Relaxed point defects in BeZn3Te4 (Pmn21)

Each is one defect in a periodic cell, named by the atoms that it adds and removes. Nearby atoms may have rearranged, and its site needn't be the most stable one. Unless it was free, the lattice is the bulk crystal's, which may come from another functional.

N in place of one Te atom (Be8NTe31Zn24, charge -1), loosely relaxed in r2SCAN+rVV10:
64
Lattice="-8.4019 0 6.9391 8.4019 0 6.9391 0 14.5999 0" pbc="T T T"
Zn -0.001 4.129 0.635
Te -0.004 11.562 2.42
Te -2.007 0.852 2.589
Te 2.002 0.854 2.591
Te -2.013 7.757 2.635
Te 2.003 7.759 2.636
N -0.002 4.026 2.681
Be -1.376 3.274 3.226
Be 1.377 3.275 3.225
Zn -0.003 5.968 3.281
Zn -2.068 10.286 3.447
Zn 2.06 10.286 3.449
Zn -0.002 13.993 3.421
Zn -4.141 14.113 3.432
Zn 4.132 14.113 3.433
Te -2.017 3.073 5.797
Te 2.012 3.072 5.797
Te -6.353 3.065 6.022
Te 6.351 3.068 6.026
Te -0.002 6.606 5.958
Te -4.211 6.694 6.059
Te 4.209 6.694 6.058
Te -6.299 10.458 6.081
Te -2.101 10.461 6.093
Te 2.097 10.463 6.093
Te 6.298 10.46 6.082
Te -4.182 13.892 6.072
Te -0.005 13.866 6.072
Te 4.178 13.89 6.073
Zn -6.303 0.597 6.906
Zn 6.301 0.597 6.905
Zn -2.08 0.669 6.88
Zn 2.071 0.668 6.875
Zn -4.135 4.2 6.929
Zn 4.129 4.2 6.931
Zn -2.066 7.926 6.883
Zn 2.062 7.927 6.88
Be -4.205 11.574 6.9
Be -0.002 11.564 6.893
Be 4.201 11.572 6.9
Zn -0.002 4.206 7.039
Zn -6.313 7.954 6.966
Zn 6.309 7.955 6.965
Te -4.259 11.616 9.383
Te -0.005 11.619 9.363
Te 4.251 11.616 9.381
Te -2.117 0.785 9.547
Te 2.112 0.787 9.543
Te -2.074 7.911 9.533
Te 2.066 7.912 9.53
Te -4.259 4.12 9.562
Te -0.005 4.137 9.644
Te 4.252 4.117 9.565
Zn -4.188 6.609 10.356
Zn 4.177 6.607 10.355
Zn -2.121 10.406 10.371
Zn 2.111 10.407 10.367
Zn -0.001 14.057 10.37
Be -2.133 3.084 10.458
Be 2.123 3.086 10.455
Zn -0.003 6.615 10.52
Te -0.002 13.858 12.999
Te -0.003 6.571 13.158
Be -0.001 11.553 13.821

N in place of one Te atom (Be8NTe31Zn24, charge +1), loosely relaxed in r2SCAN+rVV10:
64
Lattice="-8.4019 0 6.9391 8.4019 0 6.9391 0 14.5999 0" pbc="T T T"
Zn 0.203 3.621 0.585
Te 1.69 0.979 2.436
Te -0.01 11.554 2.413
N 0.564 2.951 2.539
Te -2.186 0.717 2.554
Te 2.151 7.946 2.583
Te -2.237 7.953 2.593
Be -0.832 2.57 3.323
Be 1.957 3.291 3.357
Zn -0.179 13.922 3.427
Zn 4.207 6.627 3.508
Zn -2.168 10.445 3.46
Zn 2.097 10.41 3.503
Zn -0.047 7.294 3.668
Te -1.903 3.043 5.644
Te 2.14 3.101 5.831
Te -6.221 3.043 5.882
Te -0.021 13.872 6.05
Te 6.374 3.042 6.057
Te -4.179 6.728 6.099
Te 0.003 6.708 6.142
Te 4.208 6.72 6.111
Te -6.325 10.482 6.095
Te -2.119 10.494 6.1
Te 2.078 10.482 6.122
Te 6.284 10.479 6.108
Te -4.213 13.9 6.1
Te 4.145 13.884 6.085
Zn -6.354 0.604 6.758
Zn -2.089 0.689 6.812
Zn -4.063 4.225 6.831
Zn 6.286 0.563 6.872
Zn 2.041 0.678 6.853
Zn -6.364 7.956 6.878
Zn 6.385 7.951 6.9
Be -4.223 11.578 6.879
Be -0.025 11.578 6.904
Be 4.173 11.567 6.919
Zn 0.019 4.173 6.971
Zn 4.2 4.256 7.022
Zn -2.098 8.009 6.997
Zn 2.109 7.988 7.002
Te -4.249 11.637 9.353
Te -0.049 11.626 9.357
Te 4.146 11.67 9.384
Te 2.009 0.816 9.492
Te -2.166 0.868 9.479
Te -4.213 4.155 9.516
Te 4.138 4.12 9.59
Te -0.082 4.191 9.595
Te -2.089 7.931 9.626
Te 2.031 7.94 9.624
Be 2.034 3.136 10.316
Zn -0.073 14.064 10.301
Zn 4.104 6.561 10.421
Zn -2.12 10.42 10.424
Zn 2.054 10.434 10.403
Zn 4.056 14.094 10.42
Be -2.119 3.114 10.484
Zn -3.927 13.922 10.481
Zn -0.008 6.625 10.624
Te -0.038 13.854 12.927
Te 0.017 6.438 13.27
Be -0.017 11.57 13.814
